Relaxed crystal structures

Ni2PtAl3 (P4/mmm), relaxed in r2SCAN:
{"group": "P4/mmm", "cell": {"a": 2.929, "c": 8.834}, "sites": [["Ni", "2g", 0, 0, 0.3405], ["Pt", "1a", 0, 0, 0], ["Al", "1d", 0.5, 0.5, 0.5], ["Al", "2h", 0.5, 0.5, 0.1851]]}

TmNi2Al3 (P6/mmm), relaxed in r2SCAN:
{"group": "P6/mmm", "cell": {"a": 8.892, "c": 4.037}, "sites": [["Tm", "1a", 0, 0, 0], ["Tm", "2d", "1/3", "2/3", 0.5], ["Ni", "6l", 0.1807, 0.3614, 0], ["Al", "3f", 0.5, 0, 0], ["Al", "6k", 0.2981, 0, 0.5]]}
